Relaxed structures from a DFT study of interstitial H in amorphous In-Zn oxide (In:Zn = 1:5)

They can include metastable forms and reference structures, such as a clean host or a free molecule. Learned potentials proposed many of the starting structures, and made any amorphous part.

A periodic cell (HIn12O78Zn60, charge +1), relaxed in HSE06:
151
Lattice="12.1805 0 0 0 12.1805 0 0 0 12.1805" pbc="T T T"
O 4.84 10.472 0.204
Zn 1.133 12.001 0.266
O 9.489 1.386 0.427
O 0.844 1.753 0.785
Zn 5.028 2.636 0.797
Zn 8.96 9.125 0.909
Zn 6.531 10.901 0.945
O 8.672 7.181 1.054
O 4.245 0.893 1.241
In 1.212 4.147 1.21
O 1.059 6.259 1.224
Zn 7.792 1.043 1.282
O 11.155 3.897 1.314
Zn 2.968 6.589 1.328
Zn 10.637 6.978 1.274
O 10.999 8.991 1.41
In 11.059 1.794 1.537
Zn 7.686 4.407 1.532
O 3.351 3.541 1.592
O 4.051 8.192 1.599
O 1.782 10.828 1.65
O 6.772 2.642 1.67
O 6.083 5.632 1.71
Zn 0.87 9.069 1.71
Zn 3.629 10.152 1.702
O 7.247 9.308 1.879
Zn 2.655 1.731 2.033
Zn 7.023 7.312 2.166
O 9.453 11.473 2.625
O 6.762 12.041 2.624
Zn 4.636 4.67 2.755
Zn 4.925 0.255 3.106
O 10.836 6.359 3.085
Zn 10.759 10.089 3.077
Zn 10.524 4.417 3.166
O 8.558 4.123 3.343
O 0.964 4.244 3.303
O 3.3 5.931 3.287
Zn 0.641 6.304 3.287
O 1.591 8.163 3.324
Zn 3.631 7.852 3.525
O 3.891 10.792 3.542
O 10.916 1.875 3.562
Zn 7.033 2.549 3.571
In 7.846 10.447 3.587
Zn 1.862 11.273 3.604
O 1.924 1.108 3.682
Zn 9.595 0.543 4.098
O 7.429 6.907 4.062
Zn 9.419 7.138 4.14
O 0.148 10.403 4.111
O 5.744 3.914 4.178
O 9.412 9.101 4.184
In 0.538 2.617 4.49
Zn 7.269 5.075 4.584
O 4.808 1.029 4.921
O 8.009 1.625 4.948
Zn 2.5 5.114 4.927
O 11.05 4.038 5.185
O 4.476 8.241 5.178
O 6.723 9.954 5.238
Zn 4.721 10.281 5.234
Zn 6.4 7.934 5.314
In 0.971 8.59 5.264
O 0.912 6.368 5.355
O 2.596 3.166 5.611
O 9.943 11.681 5.647
In 2.833 0.932 5.731
In 9.353 3.036 5.683
Zn 4.618 3.453 5.663
O 2.009 11.159 5.806
In 12.036 11.488 5.963
Zn 6.342 0.954 6.119
O 0.475 1.339 6.106
O 9.938 6.957 6.054
Zn 9.847 9.057 6.066
O 4.014 5.33 6.315
O 8.067 4.545 6.398
In 11.586 5.564 6.536
O 11.726 9.316 6.56
Zn 3.712 7.234 6.688
O 2.132 8.322 7.02
O 5.63 2.587 7.129
O 7.078 7.664 7.128
O 4.587 10.674 7.131
Zn 7.194 9.904 7.159
Zn 2.786 10.185 7.367
O 9.914 2.136 7.492
O 7.155 12.034 7.48
In 9.247 0.01 7.561
Zn 2.315 3.335 7.604
In 8.612 6.291 7.578
Zn 11.917 2.169 7.703
O 0.517 4.043 7.74
O 2.922 1.288 7.813
Zn 7.124 3.553 7.821
O 9.121 9.873 7.804
O 11.32 11.728 7.995
Zn 4.777 5.071 8.124
Zn 11.091 9.877 8.337
O 10.546 5.709 8.386
O 4.348 6.975 8.573
Zn 1.023 8.285 8.648
Zn 4.558 1.963 8.689
Zn 5.56 11.273 8.652
O 6.666 5.263 8.845
O 1.61 10.354 8.893
O 3.648 3.742 8.995
Zn 1.971 0.191 9.103
In 6.262 7.545 9.118
O 6.59 9.645 9.157
O 0.49 1.448 9.405
Zn 9.613 2.47 9.501
O 7.673 2.643 9.472
Zn 0.104 4.792 9.512
O 8.518 7.37 9.63
O 9.324 0.446 9.725
O 1.187 6.551 9.668
O 11.511 8.671 9.682
Zn 8.473 9.446 9.704
Zn 11.366 0.076 9.843
Zn 10.492 7.048 9.812
O 5.265 0.578 9.882
Zn 3.097 6.8 9.989
Zn 7.24 0.865 10.184
O 10.986 3.459 10.389
Zn 6.956 4.079 10.53
Zn 2.085 10.061 10.735
Zn 3.329 4.105 10.899
O 3.415 8.589 10.863
Zn 0.454 2.43 11.014
O 2.484 11.965 11.001
O 1.436 4.039 11.279
O 6.199 7.26 11.25
O 5.254 3.771 11.426
O 9.338 9.881 11.357
Zn 8.133 6.678 11.466
Zn 11.376 9.575 11.55
Zn 4.332 0.005 11.579
O 10.927 6.345 11.592
Zn 0.667 6.895 11.562
H 2.846 8.35 11.615
O 11.599 11.553 11.594
O 3.489 5.948 11.708
Zn 9.406 11.852 11.656
O 8.261 4.723 11.846
Zn 10.222 4.467 11.856
O 1.042 8.822 11.924
O 7.359 12.109 11.87
Zn 5.066 8.591 12.038
Zn 5.358 5.671 12.106

A periodic cell (HIn12O78Zn60, charge +1), relaxed in r2SCAN:
151
Lattice="12.1805 0 0 0 12.1805 0 0 0 12.1805" pbc="T T T"
O 9.432 1.413 0.337
O 4.877 10.557 0.283
Zn 1.122 12.022 0.255
O 0.848 1.811 0.785
Zn 4.931 2.761 0.763
Zn 9.023 9.086 0.876
Zn 6.651 10.859 0.876
Zn 7.647 1.15 1.039
O 8.733 7.138 1.042
O 4.238 0.99 1.284
In 1.159 4.174 1.289
O 1.018 6.293 1.274
Zn 2.912 6.691 1.325
Zn 10.721 6.917 1.26
O 11.131 3.916 1.359
O 11.073 8.939 1.405
In 11.005 1.762 1.482
Zn 7.63 4.491 1.496
O 4.054 8.221 1.546
O 6.696 2.72 1.601
O 3.282 3.632 1.621
Zn 0.937 8.982 1.612
O 1.756 10.778 1.585
O 6.034 5.719 1.705
Zn 3.626 10.162 1.689
O 7.36 9.328 1.905
Zn 2.642 1.791 2.048
Zn 7.06 7.35 2.176
O 6.817 12.094 2.52
O 9.573 11.504 2.585
Zn 4.626 4.736 2.782
Zn 4.984 0.217 3.061
O 10.858 6.36 3.142
Zn 10.816 10.067 3.061
Zn 10.423 4.415 3.189
O 8.478 4.165 3.272
O 3.307 6.008 3.323
Zn 0.643 6.373 3.349
O 1.593 8.137 3.321
O 1 4.372 3.439
O 10.95 1.916 3.513
Zn 7.054 2.578 3.498
Zn 3.772 7.897 3.5
O 3.838 10.815 3.502
Zn 1.875 11.363 3.486
In 7.936 10.553 3.591
O 1.927 1.161 3.693
Zn 9.611 0.607 4.035
O 7.489 6.952 4.071
O 0.196 10.534 4.056
O 5.729 3.916 4.179
Zn 9.463 7.214 4.17
O 9.485 9.169 4.273
In 0.517 2.668 4.519
Zn 7.267 5.114 4.596
O 7.964 1.612 4.892
Zn 2.491 5.133 4.939
O 4.852 0.634 5.023
O 4.733 8.41 5.02
O 10.946 4.002 5.181
In 1.163 8.874 5.202
Zn 4.782 10.487 5.242
Zn 6.684 8.202 5.313
O 6.813 10.204 5.298
O 2.651 3.167 5.631
O 9.985 11.836 5.628
In 2.848 0.928 5.731
Zn 4.638 3.605 5.731
O 0.967 6.339 5.749
In 9.304 2.924 5.807
O 2.044 11.095 5.858
In 12.038 11.555 5.93
O 0.511 1.383 6.134
O 9.832 6.957 6.129
Zn 6.378 0.961 6.184
Zn 9.86 9.069 6.233
O 3.981 5.414 6.34
O 8.003 4.473 6.406
In 11.392 5.52 6.546
O 11.798 9.317 6.494
Zn 4.238 7.365 6.553
O 2.469 8.346 6.767
O 5.567 2.576 7.117
O 6.864 7.503 7.114
Zn 6.905 10.319 7.344
O 4.776 10.503 7.29
Zn 2.9 10.151 7.429
O 9.951 2.11 7.599
Zn 2.285 3.283 7.621
In 8.453 6.228 7.627
Zn 1.645 6.821 7.57
In 9.346 12.073 7.608
O 7.245 0.122 7.704
O 8.938 9.911 7.721
O 2.891 1.282 7.81
Zn 11.922 2.148 7.767
O 0.496 4.051 7.764
Zn 7.072 3.492 7.882
O 11.422 11.637 8.016
Zn 4.731 5.083 8.198
Zn 12.118 9.849 8.318
O 10.443 5.62 8.453
O 4.317 6.972 8.536
Zn 4.552 1.85 8.682
O 6.645 5.223 8.88
O 1.689 10.466 8.9
O 3.629 3.696 8.995
Zn 2.019 0.238 9.182
In 6.209 7.624 9.152
O 6.646 9.68 9.302
Zn 4.938 10.644 9.306
O 1.254 6.625 9.421
O 0.512 1.473 9.466
O 7.567 2.555 9.528
Zn 12.08 4.734 9.5
Zn 9.511 2.381 9.621
O 8.47 7.374 9.631
H 0.173 8.025 9.641
Zn 8.597 9.467 9.606
O 9.398 0.376 9.737
O 11.53 8.576 9.661
Zn 7.119 0.586 9.806
Zn 11.399 0.051 9.858
O 5.093 0.396 9.875
Zn 10.368 6.988 9.86
Zn 3.092 7.373 9.98
O 3.898 9.146 10.277
O 10.911 3.399 10.457
Zn 6.87 4.03 10.567
Zn 3.214 4.346 10.78
Zn 2.197 9.977 10.766
Zn 0.464 2.505 11.042
O 2.484 11.946 11.058
O 1.331 4.227 11.289
O 6.152 7.314 11.282
O 9.421 9.824 11.322
O 5.118 3.947 11.436
O 11.047 6.292 11.548
Zn 0.853 6.679 11.496
Zn 8.044 6.697 11.478
O 3.344 6.226 11.585
Zn 11.444 9.558 11.581
O 11.598 11.535 11.626
Zn 9.362 11.821 11.618
Zn 4.313 0.084 11.676
O 7.332 12.08 11.713
O 8.224 4.739 11.817
O 1.117 8.697 11.798
Zn 10.172 4.468 11.893
Zn 4.929 8.696 11.919
Zn 5.222 5.809 12.121

A periodic cell (HIn12O78Zn60, charge +1), relaxed in HSE06:
151
Lattice="12.1805 0 0 0 12.1805 0 0 0 12.1805" pbc="T T T"
Zn 1.112 12.019 0.248
O 4.873 10.549 0.289
O 9.443 1.385 0.375
O 0.838 1.81 0.784
Zn 4.934 2.769 0.779
Zn 9.029 9.082 0.879
Zn 6.64 10.857 0.883
O 8.742 7.136 1.033
Zn 7.652 1.128 1.06
O 4.229 0.999 1.283
In 1.153 4.196 1.287
O 1.012 6.303 1.276
Zn 2.904 6.692 1.315
Zn 10.728 6.924 1.268
O 11.133 3.932 1.35
O 11.071 8.944 1.419
In 11.013 1.802 1.475
Zn 7.615 4.485 1.489
O 6.701 2.707 1.607
O 3.273 3.653 1.615
O 4.035 8.221 1.55
Zn 0.928 8.991 1.613
O 1.755 10.78 1.581
O 6.025 5.723 1.701
Zn 3.625 10.161 1.697
O 7.363 9.319 1.901
Zn 2.637 1.815 2.034
Zn 7.085 7.337 2.18
O 6.802 12.072 2.53
O 9.535 11.479 2.612
Zn 4.623 4.76 2.796
Zn 4.974 0.216 3.066
O 10.865 6.361 3.15
Zn 10.802 10.07 3.083
Zn 10.43 4.42 3.195
O 8.483 4.177 3.26
O 3.274 6.001 3.334
O 1.578 8.153 3.344
O 0.973 4.351 3.425
Zn 0.651 6.373 3.367
O 10.962 1.907 3.495
Zn 7.063 2.611 3.505
Zn 3.748 7.885 3.503
O 3.828 10.813 3.512
Zn 1.868 11.395 3.461
In 7.918 10.526 3.585
O 1.94 1.179 3.692
Zn 9.608 0.609 4.023
O 7.505 6.948 4.075
O 0.189 10.578 4.053
O 5.734 3.937 4.183
Zn 9.478 7.217 4.188
O 9.48 9.167 4.293
In 0.513 2.655 4.502
Zn 7.29 5.111 4.603
O 7.973 1.633 4.89
O 4.841 0.655 5.023
Zn 2.488 5.121 4.968
O 4.736 8.386 5.014
O 10.936 3.976 5.191
In 1.185 8.957 5.19
Zn 4.786 10.462 5.238
Zn 6.68 8.181 5.321
O 6.811 10.186 5.289
O 2.663 3.162 5.633
O 9.998 11.89 5.641
In 2.849 0.931 5.727
Zn 4.647 3.595 5.731
In 9.306 2.909 5.828
O 0.961 6.284 5.771
O 2.033 11.1 5.854
In 12.03 11.578 5.93
O 0.52 1.391 6.121
O 9.852 6.941 6.143
Zn 6.379 0.964 6.182
Zn 9.877 9.058 6.245
O 3.994 5.403 6.347
O 8.028 4.467 6.418
In 11.389 5.486 6.545
Zn 4.22 7.355 6.549
O 11.812 9.333 6.477
O 2.457 8.347 6.739
O 5.577 2.577 7.123
O 6.896 7.489 7.119
Zn 6.915 10.321 7.337
O 4.77 10.499 7.283
Zn 2.898 10.146 7.421
O 9.953 2.106 7.607
Zn 2.291 3.279 7.619
In 8.47 6.221 7.627
Zn 1.614 6.841 7.557
In 9.349 12.067 7.613
O 7.258 0.116 7.694
O 8.953 9.917 7.722
O 2.892 1.276 7.799
Zn 11.925 2.136 7.762
O 0.494 4.034 7.773
Zn 7.072 3.498 7.889
O 11.425 11.643 8.01
Zn 4.727 5.086 8.204
Zn 12.127 9.858 8.305
O 10.452 5.617 8.447
O 4.335 6.981 8.53
Zn 4.548 1.845 8.676
O 6.646 5.219 8.88
O 1.695 10.473 8.89
O 3.627 3.697 9
In 6.225 7.608 9.141
Zn 2.013 0.241 9.18
O 6.647 9.656 9.281
Zn 4.95 10.632 9.298
O 1.26 6.66 9.415
O 0.51 1.474 9.471
O 7.564 2.553 9.532
Zn 12.059 4.716 9.494
Zn 9.505 2.372 9.617
O 8.482 7.361 9.625
H 0.183 8.034 9.636
O 11.542 8.581 9.646
Zn 8.592 9.456 9.603
O 9.4 0.37 9.735
Zn 7.114 0.588 9.818
Zn 10.383 6.999 9.843
Zn 11.395 0.058 9.852
O 5.092 0.387 9.874
Zn 3.102 7.373 9.966
O 3.89 9.15 10.276
O 10.903 3.388 10.465
Zn 6.869 4.026 10.568
Zn 3.215 4.345 10.789
Zn 2.194 9.982 10.756
Zn 0.464 2.511 11.045
O 2.477 11.949 11.057
O 1.33 4.228 11.3
O 6.15 7.314 11.267
O 9.417 9.814 11.321
O 5.12 3.945 11.443
O 11.047 6.298 11.538
Zn 0.846 6.695 11.489
Zn 8.039 6.694 11.476
O 3.346 6.231 11.582
Zn 11.437 9.557 11.579
O 11.599 11.525 11.611
Zn 9.364 11.817 11.616
Zn 4.303 0.071 11.679
O 7.339 12.074 11.723
O 8.221 4.739 11.816
O 1.11 8.706 11.798
Zn 10.172 4.485 11.881
Zn 4.91 8.689 11.915
Zn 5.225 5.81 12.111

A periodic cell (HIn12O78Zn60, charge +1), relaxed in r2SCAN:
151
Lattice="12.1805 0 0 0 12.1805 0 0 0 12.1805" pbc="T T T"
O 4.907 10.517 0.241
O 9.441 1.399 0.349
Zn 1.17 12.024 0.264
O 0.86 1.8 0.78
Zn 4.982 2.699 0.763
H 2.899 8.424 0.787
Zn 9.011 9.135 0.915
Zn 6.666 10.877 0.881
O 8.732 7.183 1.034
Zn 7.674 1.14 1.072
In 1.139 4.093 1.195
O 1.103 6.214 1.237
Zn 10.699 6.954 1.247
O 4.255 0.927 1.278
O 11.124 3.869 1.326
Zn 3.053 6.266 1.329
O 3.724 8.271 1.309
O 11.067 8.982 1.392
In 11.023 1.725 1.488
Zn 7.703 4.454 1.516
O 6.731 2.707 1.644
O 3.362 3.612 1.597
O 6.096 5.701 1.691
Zn 0.879 9.126 1.748
Zn 3.691 10.394 1.686
O 1.798 10.879 1.688
O 7.296 9.313 1.909
Zn 2.679 1.784 2.07
Zn 7.118 7.318 2.186
O 6.818 12.08 2.545
O 9.53 11.464 2.608
Zn 4.748 4.665 2.784
Zn 5.014 0.27 3.129
O 10.846 6.346 3.071
Zn 10.789 10.069 3.102
Zn 10.489 4.399 3.164
O 8.539 4.137 3.316
O 1.059 4.253 3.323
O 3.423 5.983 3.252
Zn 0.638 6.287 3.268
O 1.584 8.154 3.316
O 10.931 1.887 3.526
Zn 7.109 2.53 3.532
Zn 3.535 7.905 3.538
O 3.935 10.787 3.549
In 7.878 10.501 3.61
Zn 1.892 11.274 3.646
O 1.949 1.112 3.687
Zn 9.637 0.546 4.08
O 7.465 6.919 4.085
O 0.185 10.372 4.132
O 5.8 3.875 4.195
Zn 9.457 7.134 4.159
O 9.428 9.103 4.207
In 0.541 2.622 4.492
Zn 7.294 5.089 4.627
O 8.035 1.601 4.939
Zn 2.537 5.1 4.88
O 4.871 0.9 4.975
O 4.539 8.272 5.105
O 11.067 4.038 5.169
O 0.952 6.346 5.321
In 0.942 8.553 5.282
O 6.762 10.06 5.311
Zn 4.739 10.309 5.267
Zn 6.491 8.02 5.36
O 2.641 3.16 5.616
O 9.996 11.687 5.626
In 2.864 0.954 5.728
In 9.388 3 5.724
Zn 4.655 3.499 5.692
O 2.087 11.149 5.801
In 12.087 11.464 5.995
O 0.49 1.34 6.115
O 9.99 6.938 6.058
Zn 9.773 9.068 6.119
Zn 6.389 0.978 6.183
O 4.045 5.347 6.261
O 8.086 4.505 6.412
In 11.644 5.553 6.55
Zn 3.785 7.254 6.646
O 11.705 9.289 6.597
O 2.177 8.32 6.987
O 5.621 2.586 7.144
O 7.115 7.547 7.112
O 4.722 10.497 7.249
Zn 6.914 10.261 7.316
Zn 2.833 10.172 7.356
O 9.97 2.148 7.539
In 9.332 0.013 7.552
Zn 2.343 3.298 7.618
In 8.676 6.246 7.6
O 7.242 0.051 7.654
Zn 11.956 2.168 7.741
O 2.911 1.251 7.812
O 0.566 4.043 7.766
O 9.093 9.911 7.811
Zn 7.143 3.521 7.854
O 11.395 11.701 8.013
Zn 4.783 5.03 8.12
O 10.642 5.723 8.427
Zn 11.055 9.858 8.374
O 4.394 6.912 8.513
Zn 1.057 8.347 8.64
Zn 4.579 1.82 8.672
O 6.694 5.214 8.884
O 1.648 10.352 8.895
O 3.698 3.664 8.979
Zn 2.005 0.153 9.137
In 6.311 7.495 9.074
O 6.637 9.606 9.22
Zn 4.915 10.572 9.244
O 0.536 1.429 9.42
O 7.635 2.541 9.481
Zn 0.159 4.831 9.538
Zn 9.583 2.413 9.589
O 8.59 7.353 9.633
O 9.403 0.402 9.715
O 1.305 6.645 9.661
Zn 8.527 9.427 9.694
O 5.132 0.334 9.825
Zn 7.143 0.597 9.796
O 11.555 8.71 9.753
Zn 11.42 0.042 9.873
Zn 10.562 7.063 9.852
Zn 3.193 7.192 9.982
O 3.887 9.078 10.228
O 10.99 3.438 10.394
Zn 6.959 3.999 10.545
Zn 3.318 4.262 10.787
Zn 2.236 9.978 10.759
Zn 0.481 2.453 10.988
O 2.515 11.938 11.04
O 1.43 4.109 11.23
O 6.24 7.31 11.245
O 5.224 3.849 11.422
O 9.369 9.884 11.365
Zn 8.159 6.687 11.45
Zn 4.363 0.081 11.623
O 3.526 6.108 11.615
O 11.042 6.318 11.595
Zn 0.816 6.885 11.567
Zn 11.464 9.594 11.576
Zn 9.347 11.851 11.6
O 11.625 11.566 11.653
O 7.3 12.118 11.721
Zn 10.233 4.47 11.842
O 8.272 4.727 11.832
Zn 5.036 8.713 11.771
O 1.247 8.803 11.975
Zn 5.404 5.735 12.056

A periodic cell (HIn12O78Zn60, charge +1), relaxed in HSE06:
151
Lattice="12.1805 0 0 0 12.1805 0 0 0 12.1805" pbc="T T T"
O 4.903 10.51 0.25
Zn 1.161 12.023 0.264
O 9.455 1.376 0.378
O 0.849 1.802 0.78
Zn 4.984 2.704 0.79
H 2.889 8.423 0.772
Zn 9.015 9.13 0.905
Zn 6.652 10.884 0.891
O 8.735 7.182 1.02
Zn 7.684 1.126 1.091
In 1.132 4.098 1.196
O 1.097 6.207 1.239
Zn 10.698 6.961 1.247
O 4.249 0.931 1.277
O 11.125 3.876 1.317
Zn 3.039 6.275 1.332
O 3.703 8.272 1.303
O 11.066 8.987 1.398
In 11.029 1.752 1.488
Zn 7.69 4.451 1.51
O 3.356 3.623 1.604
O 6.739 2.697 1.657
O 6.09 5.707 1.688
Zn 0.876 9.126 1.746
Zn 3.677 10.382 1.689
O 1.79 10.879 1.692
O 7.304 9.312 1.901
Zn 2.676 1.792 2.065
Zn 7.136 7.314 2.186
O 9.509 11.457 2.638
O 6.813 12.065 2.556
Zn 4.751 4.684 2.797
Zn 5.01 0.263 3.134
O 10.847 6.34 3.067
Zn 10.783 10.076 3.113
Zn 10.494 4.394 3.168
O 1.034 4.233 3.317
O 8.541 4.152 3.309
O 3.404 5.976 3.259
Zn 0.637 6.278 3.268
O 1.575 8.155 3.329
O 10.941 1.884 3.513
Zn 7.124 2.568 3.547
O 3.935 10.781 3.55
Zn 3.52 7.89 3.555
In 7.873 10.485 3.599
Zn 1.889 11.279 3.647
O 1.956 1.117 3.689
Zn 9.643 0.552 4.088
O 7.478 6.92 4.083
O 0.185 10.371 4.142
O 5.806 3.901 4.21
Zn 9.472 7.141 4.163
O 9.424 9.104 4.21
In 0.538 2.605 4.482
Zn 7.318 5.094 4.638
O 8.055 1.628 4.946
Zn 2.525 5.094 4.896
O 4.87 0.913 4.975
O 4.551 8.254 5.103
O 11.06 4.023 5.179
O 0.939 6.341 5.323
In 0.924 8.544 5.279
O 6.772 10.05 5.301
Zn 4.75 10.286 5.259
Zn 6.505 8.015 5.362
O 2.646 3.153 5.61
O 10.013 11.7 5.639
In 2.871 0.961 5.72
Zn 4.658 3.504 5.698
In 9.394 3.003 5.757
O 2.081 11.177 5.797
In 12.094 11.471 5.996
O 0.484 1.344 6.103
O 10.015 6.94 6.055
Zn 9.786 9.091 6.111
Zn 6.398 0.998 6.181
O 4.017 5.338 6.283
O 8.111 4.515 6.434
In 11.647 5.536 6.54
O 11.713 9.297 6.59
Zn 3.785 7.254 6.651
O 2.169 8.322 6.962
O 5.627 2.595 7.15
O 7.122 7.505 7.109
O 4.716 10.495 7.24
Zn 2.821 10.174 7.33
Zn 6.909 10.279 7.31
O 9.975 2.138 7.545
In 9.342 0.009 7.556
O 7.26 0.053 7.64
Zn 2.348 3.296 7.611
In 8.71 6.265 7.583
Zn 11.963 2.162 7.737
O 2.91 1.247 7.8
O 0.568 4.042 7.758
O 9.1 9.913 7.808
Zn 7.133 3.545 7.867
O 11.401 11.704 8.01
Zn 4.755 5.034 8.142
O 10.657 5.736 8.408
Zn 11.057 9.863 8.361
O 4.4 6.925 8.514
Zn 1.061 8.351 8.631
Zn 4.571 1.815 8.666
O 6.659 5.205 8.906
O 1.66 10.352 8.885
O 3.684 3.657 8.992
Zn 1.999 0.156 9.136
In 6.322 7.47 9.062
O 6.634 9.577 9.195
Zn 4.921 10.557 9.231
O 0.536 1.434 9.425
O 7.635 2.543 9.483
Zn 0.163 4.834 9.525
Zn 9.58 2.411 9.58
O 8.596 7.335 9.618
O 9.408 0.401 9.713
O 1.312 6.656 9.659
O 11.557 8.716 9.74
Zn 8.519 9.411 9.684
O 5.133 0.325 9.823
Zn 7.141 0.606 9.809
Zn 10.57 7.069 9.845
Zn 11.418 0.053 9.869
Zn 3.203 7.191 9.987
O 3.882 9.081 10.23
O 10.986 3.444 10.386
Zn 6.95 3.987 10.554
Zn 3.319 4.254 10.807
Zn 2.234 9.982 10.753
Zn 0.475 2.466 10.987
O 2.507 11.938 11.041
O 1.428 4.111 11.245
O 6.238 7.308 11.23
O 5.223 3.844 11.439
Zn 8.15 6.677 11.443
O 9.363 9.877 11.354
Zn 4.353 0.065 11.623
O 3.527 6.108 11.619
O 11.043 6.325 11.589
Zn 0.815 6.89 11.564
Zn 11.46 9.594 11.57
O 11.627 11.558 11.639
Zn 9.348 11.848 11.595
O 7.307 12.118 11.73
Zn 10.237 4.479 11.832
O 8.271 4.723 11.83
Zn 5.028 8.71 11.762
O 1.248 8.803 11.974
Zn 5.401 5.737 12.052

A periodic cell (HIn12O78Zn60, charge -1), relaxed in r2SCAN:
151
Lattice="12.1805 0 0 0 12.1805 0 0 0 12.1805" pbc="T T T"
O 4.899 10.55 0.302
Zn 1.199 11.99 0.265
O 9.388 1.439 0.38
Zn 2.661 7.25 0.624
O 0.912 1.79 0.74
Zn 4.932 2.808 0.753
Zn 6.673 10.921 0.9
Zn 8.938 9.111 1.035
Zn 7.598 1.241 1.065
In 1.216 4.184 1.139
O 1.047 6.292 1.077
O 4.265 1.007 1.247
O 11.144 3.914 1.237
O 8.697 7.176 1.191
Zn 10.703 6.931 1.321
In 11.063 1.789 1.381
O 11.094 8.971 1.399
Zn 7.629 4.557 1.549
O 4.041 8.207 1.513
O 6.674 2.798 1.629
O 3.293 3.628 1.62
Zn 0.884 9.083 1.696
Zn 3.694 10.154 1.747
O 1.818 10.797 1.659
O 5.962 5.744 1.774
Zn 2.651 1.778 2.025
O 7.225 9.353 2.001
Zn 6.978 7.37 2.225
O 6.833 12.143 2.545
O 9.546 11.409 2.584
Zn 4.479 4.781 2.812
Zn 4.995 0.301 3.074
Zn 10.582 4.426 3.131
Zn 10.808 10.04 3.141
O 0.798 4.25 3.228
Zn 0.929 6.235 3.162
O 11.006 6.386 3.153
O 8.576 4.175 3.261
O 1.602 8.106 3.31
O 11.005 1.852 3.42
Zn 3.697 7.702 3.398
Zn 7.038 2.589 3.511
O 3.93 10.859 3.538
O 3.099 5.877 3.583
In 7.912 10.561 3.637
Zn 1.927 11.295 3.608
O 1.975 1.131 3.681
Zn 9.669 0.585 3.971
O 5.721 3.946 4.13
O 7.54 6.925 4.077
Zn 9.526 7.158 4.149
O 0.236 10.377 4.11
O 9.472 9.128 4.303
In 0.551 2.625 4.465
Zn 7.282 5.087 4.547
O 8.001 1.581 4.835
O 4.859 0.939 4.944
O 4.739 8.284 4.91
O 11.003 3.938 5.158
Zn 4.758 10.31 5.221
Zn 2.538 5.211 5.31
Zn 6.696 8.145 5.306
In 1.045 8.575 5.251
O 6.78 10.18 5.309
O 10.065 11.845 5.58
In 2.87 0.975 5.736
In 9.334 2.899 5.742
O 2.634 3.22 5.673
Zn 4.689 3.54 5.698
O 2.113 11.151 5.825
O 0.976 6.34 5.95
In 12.101 11.462 5.961
Zn 6.389 0.948 6.141
O 0.539 1.329 6.079
O 9.925 6.906 6.096
O 7.995 4.408 6.328
Zn 9.872 8.975 6.266
O 4.208 5.39 6.373
Zn 4.233 7.375 6.536
In 11.401 5.416 6.58
O 11.822 9.265 6.595
O 2.462 8.31 6.808
O 5.619 2.549 7.111
O 7.17 7.675 7.103
O 4.766 10.461 7.229
Zn 7.006 10.294 7.333
Zn 2.869 10.144 7.379
O 7.284 0.128 7.64
O 9.957 2.08 7.561
In 8.472 6.141 7.572
In 9.394 12.074 7.561
Zn 11.949 2.031 7.726
Zn 2.31 3.303 7.689
O 9.002 9.951 7.681
O 2.897 1.293 7.828
O 0.478 3.928 7.76
Zn 7.133 3.439 7.866
Zn 1.548 6.915 7.862
O 11.467 11.643 8.011
Zn 4.886 5.15 8.209
O 10.259 5.402 8.377
O 4.766 7.119 8.402
Zn 12.062 9.773 8.47
Zn 4.586 1.865 8.66
O 6.797 5.179 8.842
O 3.753 3.72 8.947
H 2.611 6.157 8.86
O 1.689 10.416 8.89
Zn 2.045 0.192 9.18
In 6.526 7.767 9.183
Zn 4.989 10.622 9.224
O 6.792 9.836 9.321
Zn 11.944 4.657 9.44
O 0.325 6.57 9.394
O 0.516 1.394 9.456
O 7.595 2.53 9.537
Zn 9.534 2.35 9.579
Zn 10.579 7.088 9.628
Zn 8.922 9.506 9.627
O 9.402 0.337 9.732
Zn 3.407 7.365 9.733
O 8.602 7.408 9.662
O 5.085 0.37 9.805
Zn 7.106 0.565 9.754
O 10.992 9.026 9.835
Zn 11.392 12.165 9.889
O 3.973 9.154 10.238
O 10.921 3.334 10.477
Zn 6.935 4.05 10.56
Zn 3.307 4.388 10.717
Zn 2.241 9.927 10.734
Zn 0.544 2.475 10.978
O 2.538 11.892 11.049
O 1.452 4.145 11.204
Zn 0.507 6.871 11.334
O 6.307 7.369 11.321
O 5.18 3.99 11.432
O 3.538 6.289 11.365
Zn 8.277 6.756 11.512
Zn 4.389 0.076 11.647
O 10.768 6.393 11.601
O 9.145 9.998 11.563
Zn 9.213 11.919 11.648
O 7.163 0.066 11.733
Zn 11.222 9.671 11.661
O 11.628 11.595 11.701
Zn 10.143 4.485 11.846
O 8.203 4.781 11.862
O 1.304 8.643 11.875
Zn 5.086 8.751 11.868
Zn 5.309 5.868 12.136
